Relaxed crystal structures

TaNb2 (I4/mmm), relaxed in r2SCAN:
{"group": "I4/mmm", "cell": {"a": 3.301, "c": 9.917}, "sites": [["Ta", "2a", 0, 0, 0], ["Nb", "4e", 0, 0, 0.3318]]}

Nb2Fe (I4/mmm), relaxed in PBEsol:
{"group": "I4/mmm", "cell": {"a": 3.107, "c": 9.477}, "sites": [["Fe", "2a", 0, 0, 0], ["Nb", "4e", 0, 0, 0.3435]]}

Nb2Fe (I41/amd), relaxed in r2SCAN:
{"group": "I4_1/amd", "origin": 2, "cell": {"a": 8.377, "c": 11.076}, "sites": [["Nb", "8c", 0, 0, 0], ["Nb", "8e", 0, 0.25, 0.2051], ["Nb", "16g", 0.3057, 0.5557, 0.875], ["Fe", "16h", 0, 0.0909, 0.786]]}

Nb2Fe (P42/mnm), relaxed in r2SCAN:
{"group": "P4_2/mnm", "cell": {"a": 9.695, "c": 5.098}, "sites": [["Fe", "2a", 0, 0, 0], ["Nb", "4f", 0.3948, 0.3948, 0], ["Nb", "8i", 0.4639, 0.1267, 0], ["Fe", "8i", 0.7498, 0.0694, 0], ["Nb", "8j", 0.1799, 0.1799, 0.2512]]}

Nb2Mn (P42/mnm), relaxed in r2SCAN:
{"group": "P4_2/mnm", "cell": {"a": 9.849, "c": 5.136}, "sites": [["Mn", "2a", 0, 0, 0], ["Nb", "4f", 0.395, 0.395, 0], ["Nb", "8i", 0.4648, 0.1276, 0], ["Mn", "8i", 0.7473, 0.0691, 0], ["Nb", "8j", 0.1789, 0.1789, 0.2503]]}

Nb2Fe (Cmmm), relaxed in r2SCAN:
{"group": "Cmmm", "cell": {"a": 5.05, "b": 18.604, "c": 5.1}, "sites": [["Fe", "4e", 0.25, 0.25, 0], ["Fe", "4i", 0, 0.3651, 0], ["Fe", "2d", 0, 0, 0.5], ["Nb", "8n", 0, 0.1369, 0.2534], ["Nb", "4g", 0.2501, 0, 0], ["Nb", "4j", 0, 0.2875, 0.5], ["Nb", "4j", 0, 0.4311, 0.5]]}

Nb2Mn (Cmmm), relaxed in r2SCAN:
{"group": "Cmmm", "cell": {"a": 5.144, "b": 18.874, "c": 5.143}, "sites": [["Mn", "4e", 0.25, 0.25, 0], ["Mn", "4i", 0, 0.3657, 0], ["Mn", "2d", 0, 0, 0.5], ["Nb", "8n", 0, 0.137, 0.2537], ["Nb", "4g", 0.251, 0, 0], ["Nb", "4j", 0, 0.2867, 0.5], ["Nb", "4j", 0, 0.4308, 0.5]]}

Nb2Fe (P42/mnm), relaxed in PBEsol:
{"group": "P4_2/mnm", "cell": {"a": 9.534, "c": 4.98}, "sites": [["Fe", "2a", 0, 0, 0], ["Nb", "4f", 0.3944, 0.3944, 0], ["Nb", "8i", 0.4639, 0.1273, 0], ["Fe", "8i", 0.7506, 0.0701, 0], ["Nb", "8j", 0.1794, 0.1794, 0.2498]]}
